Relaxed structures: amorphous SiO2/HfO2 with an oxide layer of 75% Tb and 25% W

Each slab has the added oxide between SiO2 below and HfO2 above. Learned potentials melted, quenched and relaxed it. DFT then relaxed only its middle, for up to 12 steps.

A slab (Hf24O111Si24Tb6W2), relaxed in r2SCAN:
167
Lattice="10.5 0 0 0 10.5 0 0 0 30" pbc="T T F"
O 1.498 8.148 5.354
O 4.139 8.991 5.483
O 9.318 9.075 5.455
O 6.758 9.815 5.723
O 3.448 6.298 5.773
Si 2.994 7.885 5.957
Si 0.307 8.926 6.145
O 0.81 10.486 6.248
Si 5.265 9.789 6.409
Si 8.231 9.89 6.382
O 5.073 0.924 6.584
O 8.931 0.849 6.773
O 4.364 3.748 6.814
O 0.397 2.699 7.026
Si 3.603 5.219 7.034
Si 0.012 1.104 7.136
Si 4.455 2.186 7.421
O 2.082 4.79 7.465
O 2.952 1.601 7.619
O 2.825 8.132 7.564
O 10.45 8.149 7.563
O 5.263 8.869 7.787
O 8.076 9.159 7.815
Si 1.056 3.74 8.134
O 4.382 6.175 8.142
O 8.307 6.559 8.234
Si 4.171 7.804 8.423
Si 9.045 8.014 8.393
O 0.596 0.721 8.634
O 5.297 2.321 8.82
O 6.665 4.502 8.935
O 10.365 4.466 8.941
Si 2.056 1.378 8.952
O 1.803 2.932 9.349
Si 7.558 5.763 9.461
Si 5.88 3.397 9.869
O 3.978 8.258 9.939
O 9.391 8.278 9.942
O 2.849 0.598 10.097
O 6.557 6.783 10.261
Si 10.095 4.556 10.528
O 8.626 5.239 10.584
O 4.743 3.95 10.946
O 6.602 2.534 11.08
O 10.161 3.09 11.228
O 0.72 5.523 11.167
Si 3.777 8.309 11.524
Si 9.327 8.55 11.523
Si 2.943 0.756 11.704
Si 6.581 7.139 11.855
O 2.669 7.21 11.857
O 9.327 10.106 11.922
Si 5.314 2.864 12.112
O 7.95 7.968 12.13
O 1.491 1.288 12.218
O 4.2 1.628 12.187
Si 1.194 6.657 12.21
O 0.12 7.862 12.224
O 5.254 8.096 12.208
O 3.303 9.728 12.207
Si 0.256 2.319 12.517
O 6.617 5.902 12.831
Si 8.68 0.196 13.32
O 7.089 0.314 13.288
O 9.543 1.636 13.391
O 5.672 3.223 13.607
O 0.756 3.412 13.581
O 1.328 6.029 13.674
O 3.181 4.092 14.059
Si 1.683 4.569 14.275
Tb 5.538 9.807 14.322
O 8.929 4.652 14.481
Hf 7.623 6.012 14.576
O 9.193 9.867 14.62
O 6.779 8.126 14.774
Hf 4.709 3.767 15.315
Tb 9.784 3 15.529
O 6.267 5.132 15.666
O 8.875 7.317 15.715
O 1.08 4.578 15.78
O 2.932 9.794 15.814
Tb 0.561 9.74 15.93
O 0.968 1.377 16.001
O 4.209 1.919 16.022
O 6.668 10.239 16.132
O 3.751 5.276 16.322
W 7.918 8.779 16.303
O 7.63 2.692 16.579
O 4.686 7.875 16.642
O 1.998 7.51 17.08
Hf 2.587 1.428 17.222
O 9.255 9.63 17.171
W 3.328 8.74 17.317
Hf 2.077 5.332 17.401
Tb 5.525 5.884 17.615
Tb 6.032 1.408 17.656
O 9.759 3.412 17.753
O 7.15 7.958 17.758
O 2.26 3.353 17.919
O 5.093 3.513 17.938
Si 8.161 3.465 17.909
O 4.154 0.021 17.951
O 1.514 10.165 17.98
O 7.591 4.974 18.226
O 0.685 5.402 18.892
O 3.635 5.558 18.953
O 7.231 10.411 18.96
O 7.586 2.64 19.202
O 3.713 8.418 19.166
O 0.141 8.185 19.324
O 2.692 1.574 19.448
Tb 0.583 3.215 19.655
Hf 4.021 3.311 19.651
O 9.892 1.297 19.837
Hf 7.28 8.456 19.796
Hf 0.472 10.009 19.771
O 6 6.778 19.851
O 5.209 1.592 19.964
Hf 3.956 10.486 20.083
Hf 7.424 5.199 20.265
O 8.547 6.916 20.305
Hf 7.97 1.007 20.36
Hf 0.152 6.542 20.361
Hf 3.845 6.738 20.516
O 5.591 4.293 20.726
O 9.25 4.35 20.717
O 8.905 9.599 20.718
O 2.346 3.986 20.758
O 5.654 9.337 20.76
O 2.155 9.764 20.777
O 2.03 7.002 20.906
O 0.406 0.312 22.358
O 3.892 0.305 22.352
O 7.411 0.307 22.357
O 0.408 5.562 22.353
O 3.908 5.558 22.356
O 7.389 5.561 22.358
O 3.901 3.029 22.539
O 7.396 3.034 22.545
O 0.406 8.285 22.545
O 3.905 8.281 22.547
O 0.402 3.039 22.555
O 7.408 8.285 22.555
Hf 9.149 4.15 22.838
Hf 2.154 4.152 22.836
Hf 5.646 4.154 22.84
Hf 2.155 9.402 22.838
Hf 5.654 9.396 22.837
Hf 9.158 9.403 22.844
Hf 0.403 1.566 23.941
Hf 3.898 1.565 23.933
Hf 7.399 1.568 23.936
Hf 0.406 6.818 23.936
Hf 3.904 6.814 23.94
Hf 7.403 6.814 23.942
O 2.15 0.274 24.313
O 5.649 0.274 24.3
O 9.156 0.276 24.315
O 2.156 5.525 24.307
O 5.649 5.522 24.318
O 9.152 5.524 24.304
O 2.156 2.716 24.364
O 5.646 2.715 24.364
O 9.145 2.715 24.363
O 2.154 7.966 24.366
O 5.653 7.964 24.367
O 9.159 7.964 24.367

A slab (Hf24O111Si24Tb6W2), relaxed in r2SCAN:
167
Lattice="10.5 0 0 0 10.5 0 0 0 30" pbc="T T F"
O 9.98 6.447 5.431
O 8.835 9.25 5.451
O 1.002 4.284 5.777
O 8.344 1.584 5.858
Si 9.176 7.733 6.069
O 4.013 0.08 6.232
O 3.7 4.014 6.194
O 8.813 4.104 6.172
O 5.351 8.254 6.225
O 2.123 1.965 6.298
Si 10.143 5.045 6.271
O 7.734 7.048 6.261
Si 8.335 0.041 6.38
O 6.27 3.27 6.443
Si 2.203 3.553 6.603
Si 7.845 2.907 6.693
O 1.362 9.98 6.656
O 6.756 10.362 6.72
O 5.545 5.747 6.813
Si 5.262 9.753 6.849
Si 2.582 0.539 6.885
Si 6.294 7.138 6.942
Si 5.084 4.227 7.011
O 10.095 8.07 7.366
O 9.394 0.018 7.635
Si 0.196 9.522 7.721
O 10.331 5.324 7.873
O 1.98 3.914 8.191
O 7.871 2.614 8.308
O 4.989 9.603 8.435
O 2.798 0.661 8.484
O 6.611 7.559 8.49
O 4.756 4.007 8.58
Si 0.583 4.335 8.92
O 10.26 2.956 9.093
O 0.914 9.46 9.17
Si 5.94 8.688 9.452
Si 8.772 2.651 9.616
Si 2.286 10.154 9.655
O 3.035 8.748 9.905
O 7.103 9.616 10.065
Si 4.904 3.994 10.178
O 0.963 5.081 10.309
O 8.615 1.274 10.389
O 8.378 3.876 10.558
O 3.454 4.351 10.73
O 6.049 5.029 10.72
O 5.193 7.927 10.713
O 5.23 2.549 10.852
Si 7.762 0.128 11.132
O 2.289 0.453 11.072
Si 3.643 8.02 11.195
Si 2.221 5.147 11.336
Si 7.388 4.631 11.575
O 2.777 6.683 11.578
O 6.579 0.763 12.037
O 8.802 9.935 12.092
Si 5.843 2.163 12.32
O 8.257 5.725 12.321
O 3.407 9.005 12.471
Si 2.246 10.156 12.523
O 0.758 9.553 12.558
O 6.832 3.486 12.664
O 1.836 4.537 12.783
O 9.241 7.79 13.163
Si 9.8 9.31 13.198
O 4.942 2.085 13.642
O 2.567 0.61 13.758
Tb 1.897 2.645 14.097
W 8.623 6.376 14.206
O 4.118 6.873 14.21
O 7.007 5.537 14.429
Tb 1.9 6.285 14.396
O 7.703 1.816 14.451
O 9.462 10.22 14.546
O 10.087 5.427 14.701
O 0.822 8.032 14.708
O 10.377 2.311 14.827
Si 9.11 1.296 15.018
Hf 6.768 3.603 14.983
O 5.801 8.88 15.245
Tb 4.594 0.475 15.301
O 2.226 4.244 15.594
O 8.382 7.471 15.581
W 4.484 7.663 15.739
O 5.006 3.771 15.927
O 3.433 9.226 15.996
O 8.187 3.938 16.191
O 3.115 2.025 16.29
Si 3.505 3.62 16.503
O 2.772 6.818 16.467
O 8.819 1.018 16.587
Tb 10.227 4.026 16.638
Tb 1.218 8.938 16.571
Tb 7.728 9.403 16.588
O 5.543 6.587 16.744
O 6.006 0.481 16.977
O 1.023 0.54 17.104
O 3.318 4.341 17.951
O 9.662 9.371 18.009
O 0.427 2.603 18.349
O 7.039 8.333 18.327
Hf 9.715 0.851 18.381
O 0.503 5.13 18.407
O 1.071 7.721 18.38
Hf 2.232 1.226 18.523
O 7.297 2.771 18.482
Hf 2.34 6.215 18.521
O 4.142 2.063 18.726
Hf 6.133 6.55 18.736
Hf 6.032 1.286 18.816
O 4.085 7.278 18.806
O 3.035 9.981 18.837
O 7.834 5.598 19.104
O 7.968 0.401 19.377
O 0.637 0.287 19.758
O 5.461 4.967 19.806
Hf 0.439 8.817 19.931
Hf 3.974 3.678 20.023
Hf 0.621 3.851 19.996
Hf 7.406 3.922 20.034
O 5.594 10.194 20.046
Hf 4.04 8.827 20.079
Hf 7.429 9.132 20.127
O 2.382 5.069 20.224
O 2.161 2.497 20.402
O 9.276 3.068 20.498
O 5.763 2.575 20.618
O 5.888 7.707 20.564
O 2.209 7.978 20.628
O 9.186 8.105 20.571
O 0.482 3.81 22.207
O 3.981 3.808 22.21
O 7.485 3.813 22.213
O 0.487 9.059 22.22
O 3.996 9.062 22.218
O 7.491 9.064 22.223
O 0.487 1.285 22.401
O 3.987 1.286 22.408
O 7.487 1.29 22.414
O 0.487 6.538 22.406
O 3.987 6.539 22.405
O 7.486 6.54 22.412
Hf 2.236 2.404 22.692
Hf 5.736 2.404 22.699
Hf 9.238 2.405 22.695
Hf 2.237 7.655 22.7
Hf 5.738 7.656 22.704
Hf 9.238 7.658 22.705
Hf 0.484 5.068 23.79
Hf 3.983 5.069 23.792
Hf 7.485 5.069 23.797
Hf 0.489 10.322 23.797
Hf 3.988 10.32 23.799
Hf 7.488 10.322 23.804
O 2.235 0.972 24.223
O 5.735 0.972 24.228
O 9.242 0.973 24.225
O 2.233 3.779 24.16
O 5.734 3.779 24.166
O 9.236 3.78 24.164
O 2.236 6.218 24.221
O 5.732 6.218 24.227
O 9.238 6.219 24.225
O 2.24 9.03 24.169
O 5.739 9.032 24.174
O 9.239 9.031 24.177

A slab (Hf24O111Si24Tb6W2), relaxed in r2SCAN:
167
Lattice="10.5 0 0 0 10.5 0 0 0 30" pbc="T T F"
O 6.786 10.088 5.492
O 1.712 0.873 5.62
O 9.535 0.22 5.697
O 4.285 0.281 5.685
O 4.627 8.132 5.751
O 3.583 2.873 6.044
O 4.343 5.45 5.999
O 7.779 2.079 6.051
O 2.183 6.984 6.067
Si 5.308 9.598 6.103
Si 8.001 0.454 6.23
Si 3.167 1.306 6.253
Si 0.483 0.132 6.432
O 9.868 6.897 6.376
Si 3.774 6.914 6.463
O 8.024 4.979 6.643
O 0.832 9.074 6.705
Si 4.42 4.039 6.827
Si 0.841 7.464 6.854
Si 7.532 3.424 6.975
O 5.934 3.531 7.033
Si 8.569 6.41 7.266
O 7.524 7.674 7.508
O 5.565 9.463 7.7
O 7.997 10.326 7.759
O 0.487 0.898 7.879
O 3.092 1.121 7.858
O 3.866 6.94 8.107
O 8.294 2.97 8.326
O 3.903 4.361 8.341
Si 7.041 9.083 8.261
O 1.005 6.893 8.378
Si 1.804 0.98 8.823
O 9.058 6.115 8.776
Si 3.947 5.738 9.214
Si 10.451 6.546 9.559
O 1.662 10.014 9.574
O 6.981 8.955 9.837
O 9.441 9.726 9.771
Si 8.42 2.336 9.852
O 2.183 2.084 9.968
O 7.58 0.973 10.24
O 2.63 5.893 10.186
O 5.22 5.909 10.223
O 9.966 1.962 10.292
Si 0.397 9.434 10.408
O 10.421 5.311 10.612
O 0.338 7.825 10.552
Si 8.036 9.946 10.555
O 7.896 3.348 11.021
Si 2.573 2.478 11.503
Si 10.467 1.417 11.773
O 3.026 3.998 11.786
Si 2.607 5.57 11.786
Si 5.416 6.183 11.845
O 0.369 10.347 11.768
O 6.442 7.41 12.14
O 8.11 9.421 12.079
O 3.726 1.543 12.166
Si 10.133 5.616 12.193
O 1.168 2.329 12.305
O 3.856 6.415 12.426
O 9.102 6.861 12.364
Si 8.336 3.134 12.578
O 9.185 1.681 12.747
O 5.978 4.939 12.654
O 1.224 5.838 12.652
Si 7.875 7.907 12.76
O 9.409 4.325 12.88
O 7.241 2.768 13.693
Si 3.631 1.166 13.773
O 2.314 0.334 14.031
O 4.974 0.301 14.285
O 7.935 8.18 14.311
Tb 5.535 3.938 14.428
O 3.701 2.65 14.55
Tb 8.121 0.817 14.907
O 9.563 5.755 15.26
O 9.221 2.745 15.514
O 9.773 10.133 15.564
O 3.64 8.854 15.908
Tb 1.559 10.245 15.915
Tb 9.334 8.024 16.009
W 8.864 4.374 16.111
O 7.045 4.588 16.109
W 4.915 10.132 16.107
O 4.374 4.757 16.219
O 6.321 8.988 16.268
O 6.446 1.14 16.419
O 3.636 0.984 16.462
Hf 3.102 3 16.639
Tb 2.791 6.611 16.585
O 1.022 8.12 16.645
O 1.295 1.776 16.837
O 1.764 4.646 16.847
O 9.581 4.508 17.711
O 4.762 2.924 18.004
Hf 5.721 4.868 17.953
O 4.458 6.662 18.058
O 4.891 10.162 18.135
O 9.369 7.614 18.182
O 7.127 6.248 18.418
O 2.214 9.979 18.437
Hf 6.333 1.364 18.502
O 7.234 3.218 18.516
Tb 6.202 8.275 18.471
O 7.47 10.174 18.524
O 2.408 3.045 18.67
O 1.853 6.581 18.668
Hf 1.137 1.306 18.755
Hf 0.993 4.593 18.823
Hf 0.76 8.425 18.86
O 10.25 10.351 18.86
O 10.424 2.738 19.401
O 4.773 4.844 19.827
Hf 8.647 6.646 19.933
Hf 3.653 10.052 19.946
Hf 8.608 3.37 20.023
Hf 3.513 6.625 19.987
O 4.922 1.319 20.094
Hf 3.827 3.063 20.082
O 10.006 5.17 20.062
O 4.688 8.324 20.107
Hf 8.697 9.94 20.061
O 7.796 1.418 20.39
O 7.429 8.333 20.441
O 9.999 8.291 20.434
O 2.326 1.273 20.471
O 2.294 4.814 20.485
O 2.22 8.384 20.458
O 7.515 4.94 20.587
O 3.432 3.126 22.14
O 8.683 3.122 22.137
O 3.433 6.624 22.139
O 8.681 6.62 22.137
O 3.432 10.123 22.139
O 8.681 10.12 22.137
O 0.904 3.122 22.336
O 6.154 3.121 22.334
O 0.904 6.623 22.334
O 6.153 6.621 22.332
O 0.904 10.123 22.335
O 6.153 10.121 22.333
Hf 2.016 1.373 22.623
Hf 7.266 1.371 22.619
Hf 2.017 4.874 22.623
Hf 7.267 4.871 22.619
Hf 2.018 8.373 22.622
Hf 7.266 8.372 22.62
Hf 4.681 3.121 23.724
Hf 9.929 3.121 23.723
Hf 4.68 6.621 23.723
Hf 9.929 6.62 23.723
Hf 4.68 10.12 23.724
Hf 9.93 10.12 23.724
O 0.575 1.371 24.147
O 3.383 1.375 24.097
O 5.825 1.371 24.146
O 8.632 1.374 24.095
O 0.573 4.872 24.145
O 3.383 4.878 24.099
O 5.825 4.87 24.145
O 8.633 4.873 24.096
O 0.575 8.372 24.147
O 3.383 8.374 24.098
O 5.826 8.37 24.143
O 8.632 8.372 24.095

A slab (Hf24O111Si24Tb6W2), relaxed in r2SCAN:
167
Lattice="10.5 0 0 0 10.5 0 0 0 30" pbc="T T F"
O 10.209 9.089 5.494
O 7.659 10.104 5.485
O 9.969 1.146 5.582
O 5.818 1.536 5.599
O 5.078 9.391 5.559
O 4.571 6.675 5.676
O 2.568 8.235 5.695
O 1.618 2.688 5.845
O 4.926 4.071 6.046
Si 9.177 10.267 6.015
Si 6.171 0 6.061
O 2.42 5.132 6.086
Si 4.148 8.184 6.149
O 7.561 3.459 6.234
Si 1.2 8.951 6.209
O 1.77 10.483 6.221
Si 0.911 1.338 6.351
Si 6.017 2.934 6.439
Si 4.015 5.354 6.464
Si 1.333 4.062 6.679
O 10.188 4.301 6.686
Si 8.727 3.839 7.323
O 0.701 8.116 7.513
O 6.209 0.022 7.691
O 9.097 10.41 7.655
O 4.386 8.223 7.771
O 0.667 1.459 7.95
O 5.759 2.565 8.009
O 4.184 5.686 8.072
O 1.819 3.884 8.201
O 8.077 5.046 8.184
O 8.884 2.545 8.297
Si 9.695 1.157 8.541
Si 5.887 1.155 8.8
Si 4.749 7.035 8.832
O 6.361 6.863 9.042
Si 0.97 7.788 9.047
O 1.658 6.326 9.159
Si 7.247 5.556 9.489
O 4.576 0.669 9.572
Si 1.748 4.759 9.571
O 2.019 8.898 9.634
O 7.16 1.061 9.824
O 10.123 7.88 9.934
O 7.841 9.008 10.024
O 9.996 0.754 10.103
O 6.389 4.37 10.21
O 4.227 7.64 10.256
O 3.078 4.338 10.386
O 8.271 6.226 10.528
O 0.525 4.568 10.673
Si 8.695 7.775 10.76
Si 3.103 8.681 10.82
Si 7.419 10.319 10.835
Si 4.741 0.625 11.188
O 5.234 2.139 11.48
O 3.524 10.108 11.538
Si 5.989 3.623 11.626
Si 10.093 0.423 11.702
O 6.031 10.18 11.722
O 8.454 0.28 12.034
Si 3.27 4.032 11.971
O 2.407 7.883 12.032
O 0.327 9.514 12.061
Si 0.529 5.139 12.219
O 4.784 4.498 12.322
O 0.157 6.709 12.299
O 8.397 8.129 12.291
O 2.903 2.57 12.516
O 7.274 3.41 12.501
Si 0.931 8.105 12.624
O 0.006 1.575 12.728
O 2.108 4.946 12.752
O 10.233 4.233 13.293
Tb 8.609 2.482 13.808
Tb 7.401 9.259 13.875
Tb 1.407 2.89 14.017
O 1.092 8.155 14.225
O 7.82 0.685 14.747
O 9.013 8.229 15.001
O 7.062 5.966 15.173
O 10.311 2.43 15.631
O 7.013 3.264 15.565
O 1.744 4.54 15.659
W 0.072 8.541 15.749
O 0.745 10.294 15.663
O 6.13 9.386 15.776
O 3.78 7.622 15.876
O 4.77 4.829 16.345
Hf 3.074 5.852 16.332
W 6.652 4.841 16.384
Tb 6.667 1.093 16.543
O 4.482 1.589 16.698
O 0.628 7.106 16.684
Tb 10.427 4.226 16.839
Hf 5.108 8.391 17.041
Hf 10.496 0.933 17.207
O 9.537 9.462 17.214
O 8.251 4.755 17.432
O 8.684 1.961 17.652
O 6.102 6.688 17.715
O 1.213 2.531 17.93
O 1.738 0.002 18.143
Hf 3.418 1.252 18.201
O 2.826 6.25 18.209
O 4.338 9.846 18.26
O 6.318 3.469 18.436
O 6.955 10.127 18.447
O 8.496 7.145 18.893
Hf 8.738 9.191 19.025
O 3.429 3.225 19.14
Hf 8.226 3.21 19.117
O 9.909 0.403 19.335
O 10.182 4.158 19.275
Hf 6.64 6.661 19.671
Hf 1.523 3.283 19.817
O 4.992 7.963 19.752
O 4.722 1.249 19.904
Hf 5.643 9.952 19.908
Hf 3.404 6.683 19.989
Hf 1.099 10.033 19.991
Hf 5.267 3.251 20.074
O 10.302 8.466 20.116
O 4.964 5.318 20.154
Tb 9.959 6.276 20.255
O 7.329 1.974 20.424
O 1.942 1.431 20.498
O 7.777 5.062 20.458
O 2.003 5.169 20.532
O 2.403 8.448 20.503
O 7.286 8.614 20.522
O 0.837 3.278 22.116
O 6.088 3.28 22.12
O 0.842 6.781 22.118
O 6.091 6.779 22.119
O 0.84 10.283 22.119
O 6.09 10.281 22.12
O 3.365 3.28 22.318
O 8.616 3.279 22.315
O 3.369 6.778 22.317
O 8.618 6.779 22.313
O 3.368 10.28 22.316
O 8.617 10.28 22.323
Hf 2.255 1.528 22.601
Hf 7.505 1.529 22.605
Hf 2.255 5.029 22.603
Hf 7.504 5.029 22.602
Hf 2.257 8.529 22.602
Hf 7.506 8.529 22.604
Hf 4.84 3.279 23.707
Hf 10.092 3.278 23.703
Hf 4.843 6.778 23.706
Hf 10.091 6.778 23.704
Hf 4.842 10.279 23.705
Hf 10.095 10.278 23.707
O 0.89 1.53 24.076
O 3.697 1.53 24.129
O 6.138 1.531 24.078
O 8.949 1.531 24.131
O 0.887 5.029 24.073
O 3.696 5.03 24.131
O 6.138 5.028 24.076
O 8.947 5.029 24.126
O 0.889 8.53 24.075
O 3.698 8.53 24.128
O 6.139 8.527 24.076
O 8.948 8.526 24.13

A slab (Hf24O111Si24Tb6W2), relaxed in r2SCAN:
167
Lattice="10.5 0 0 0 10.5 0 0 0 30" pbc="T T F"
O 7.376 3.233 5.135
O 6.539 0.26 5.543
Si 7.037 1.801 5.92
O 9.09 5.178 6.035
O 6.461 5.6 6.089
Si 7.638 4.477 6.175
O 8.537 1.467 6.447
O 4.227 7.091 6.548
O 10.352 9.984 6.504
O 6.605 8.215 6.607
O 0.634 2.072 6.728
O 5.668 2.308 6.659
O 10.481 7.232 6.763
Si 6.073 9.755 6.759
Si 5.798 6.813 6.918
O 4.453 9.65 6.896
Si 9.944 0.983 7.034
O 2.06 8.692 7.03
O 3.15 3.108 7.125
O 0.946 4.693 7.136
Si 10.15 5.696 7.16
Si 0.469 8.68 7.28
Si 3.575 8.362 7.366
Si 1.544 3.213 7.466
O 7.687 3.846 7.673
Si 4.573 2.698 7.785
O 6.627 10.364 8.175
O 5.784 6.479 8.525
O 9.738 0.863 8.635
O 4.537 1.378 8.741
O 5.279 3.87 8.7
O 9.519 5.755 8.653
O 0.088 8.867 8.862
O 3.736 7.984 8.955
O 1.504 2.949 9.053
Si 6.876 3.673 9.058
O 8.043 7.821 9.11
Si 5.978 0.838 9.307
O 6.968 2.143 9.585
Si 4.516 6.702 9.59
Si 8.447 6.287 9.722
O 3.383 5.546 9.95
Si 9.33 8.558 9.871
O 7.489 4.956 9.983
Si 10.343 0.721 10.173
Si 0.909 3.268 10.503
O 1.368 0.459 10.605
O 0.767 4.896 10.611
O 5.786 10.489 10.626
O 9.351 9.949 10.738
O 10.155 2.288 10.797
O 9.347 7.189 10.891
O 5.17 7.042 10.994
Si 2.334 5.095 11.126
O 2.367 3.371 11.407
Tb 2.883 1.071 12.138
O 6.692 8.794 12.236
Si 5.976 7.345 12.339
Si 5.989 10.42 12.254
O 2.414 6.076 12.358
O 5.287 1.545 12.494
O 7.137 6.325 12.722
O 4.472 9.797 12.811
O 7.407 0.384 12.982
Tb 8.811 8.091 13.254
O 1.257 1.71 13.506
O 0.183 7.185 13.473
O 4.95 7.362 13.649
O 2.489 8.388 13.632
Si 1.748 6.892 13.655
Si 5.139 2.186 14.026
O 5.233 3.768 14.04
Si 4.035 8.717 14.012
O 3.591 1.626 14.241
O 8.787 2.8 14.342
Hf 8.111 0.795 14.72
O 9.526 9.866 14.679
Tb 6.239 5.537 14.805
O 2.136 6.107 14.976
O 7.664 7.409 15.045
O 6.069 1.488 15.166
W 1.874 2.082 15.169
O 4.257 9.292 15.453
O 0.514 3.149 15.78
O 3.01 3.362 15.896
O 7.265 9.909 15.931
W 8.893 3.566 15.976
O 1.734 0.614 16.131
O 7.191 4.053 16.122
O 9.635 5.176 16.265
Si 7.556 8.365 16.334
Tb 0.358 9.247 16.54
O 5.069 5.6 16.675
Tb 1.471 5.237 16.794
O 8.905 2.043 16.978
Tb 5.339 10.302 17.049
O 6.245 8.046 17.229
O 8.9 8.212 17.188
Hf 4.516 3.66 17.287
O 0.758 7.329 17.433
O 4.571 1.708 18.012
O 3.031 4.385 18.27
Hf 5.746 6.502 18.452
O 0.061 10.27 18.469
Hf 9.602 6.809 18.559
O 0.186 5.111 18.683
O 7.713 5.931 18.74
O 7.442 10.474 18.669
O 3.958 9.682 18.835
O 5.624 4.316 18.858
Hf 9.081 1.311 19.002
O 3.949 6.648 19.345
O 0.164 2.371 19.624
O 7.839 2.711 19.673
Hf 3.984 1.012 19.898
O 5.978 8.049 19.98
O 9.301 8.186 19.996
Hf 7.397 4.472 20.248
Hf 3.853 4.644 20.236
O 3.302 2.768 20.278
O 1.826 8.064 20.262
Hf 3.759 8.401 20.33
Hf 7.375 9.407 20.295
Hf 0.503 9.496 20.3
Hf 0.463 4.133 20.356
O 2.283 0.137 20.766
O 5.643 0.238 20.818
O 9.161 0.189 20.796
O 9.234 5.176 20.824
O 2.079 5.27 20.874
O 5.694 5.405 20.927
O 0.429 4.163 22.468
O 3.923 4.164 22.467
O 7.426 4.169 22.462
O 0.424 9.415 22.465
O 3.932 9.416 22.463
O 7.423 9.417 22.465
O 7.427 1.445 22.65
O 0.425 1.439 22.665
O 3.929 1.44 22.659
O 0.429 6.689 22.66
O 3.926 6.691 22.657
O 7.426 6.692 22.658
Hf 2.176 0.327 22.948
Hf 5.679 0.324 22.948
Hf 9.174 0.327 22.949
Hf 5.675 5.576 22.948
Hf 9.176 5.578 22.948
Hf 2.177 5.574 22.953
Hf 3.928 2.909 24.05
Hf 7.426 2.911 24.044
Hf 0.427 8.161 24.048
Hf 3.928 8.161 24.048
Hf 7.425 8.161 24.049
Hf 0.426 2.913 24.052
O 2.176 4.202 24.427
O 5.675 4.202 24.418
O 9.175 4.204 24.419
O 2.177 9.454 24.417
O 5.676 9.453 24.424
O 9.171 9.454 24.421
O 2.178 1.762 24.476
O 5.681 1.76 24.473
O 9.171 1.763 24.475
O 2.178 7.013 24.476
O 5.675 7.01 24.475
O 9.176 7.013 24.474
